Relaxed structures: In0.5Ga0.5P/In0.375Ga0.625As on GaAs(001)

Each layer is strained to the substrate's lattice, and an alloy is one quasirandom cell.

A superlattice of the two layers (As24Ga27In21P24), relaxed in r2SCAN:
96
Lattice="7.9917 0 0 0 7.9917 0 0 0 34.9179" pbc="T T T"
Ga 4.005 4.052 0.638
Ga 7.968 4.066 0.607
Ga 4.012 7.92 0.633
In 7.97 7.919 0.653
P 1.986 4.038 1.892
P 5.991 4.112 1.971
P 2.112 7.965 2.009
P 5.874 7.87 2.089
In 2.039 2.044 3.449
In 5.957 2.032 3.448
In 2.029 5.96 3.515
Ga 5.95 5.951 3.465
P 7.866 5.99 4.834
P 0.002 1.992 4.925
P 4 2.112 5.046
P 4.113 5.884 4.956
Ga 4.039 4.029 6.416
In 7.953 4.023 6.409
In 4.033 7.966 6.412
In 7.944 7.956 6.412
P 2.107 4.102 7.774
P 5.888 3.996 7.892
P 1.993 7.882 7.888
P 5.989 0.008 8.007
In 2.032 2.031 9.243
Ga 2.037 5.956 9.232
Ga 5.962 5.965 9.246
Ga 5.954 2.036 9.263
P 0.002 5.883 10.5
P 7.882 2.113 10.605
P 4 5.994 10.612
P 4.101 1.99 10.717
Ga 4.025 4.024 11.961
Ga 7.95 4.032 11.966
Ga 4.037 7.956 11.996
In 7.957 7.962 11.954
P 2.003 3.988 13.208
P 2.092 0.016 13.318
P 5.973 4.097 13.335
P 5.907 7.887 13.445
In 2.038 2.039 14.819
In 5.961 2.031 14.823
In 2.027 5.961 14.772
Ga 5.955 5.955 14.805
P 7.897 5.912 16.153
P 0.004 2.093 16.312
P 4.082 5.973 16.261
P 4 2.003 16.42
Ga 7.973 4.058 17.611
Ga 4.018 7.931 17.639
Ga 4.017 4.043 17.652
In 7.973 7.944 17.666
As 1.992 4.11 19.022
As 6.002 4.086 19.066
As 2.112 7.879 19.141
As 5.881 7.897 19.186
In 2.041 2.036 20.586
In 5.957 2.035 20.641
Ga 2.036 5.952 20.618
Ga 5.961 5.95 20.631
As 0.006 5.985 21.988
As 3.995 5.886 22.111
As 0.018 1.985 22.168
As 3.982 2.103 22.29
In 0.006 4.034 23.711
Ga 3.994 4.037 23.721
In 0.006 7.934 23.717
In 3.994 7.948 23.716
As 2.102 4.017 25.247
As 5.894 4.015 25.242
As 2.001 7.984 25.363
As 5.995 7.984 25.357
Ga 2.035 2.038 26.705
Ga 5.96 2.037 26.704
Ga 2.035 5.966 26.706
Ga 5.96 5.965 26.705
As 0.003 5.891 28.041
As 0.002 2.113 28.076
As 3.997 1.993 28.191
As 3.995 5.996 28.154
Ga 0.005 4.029 29.585
Ga 3.993 4.019 29.575
In 0.006 7.976 29.567
Ga 3.993 7.962 29.609
As 2.012 4.064 30.999
As 5.982 4.077 30.982
As 2.084 7.915 31.11
As 5.911 7.904 31.092
Ga 2.032 5.954 32.545
Ga 5.959 5.954 32.54
In 2.037 2.029 32.616
In 5.959 2.03 32.566
As 7.988 5.91 33.916
As 3.998 5.971 34.026
As 7.969 2.083 34.159
As 4.024 1.998 34.266
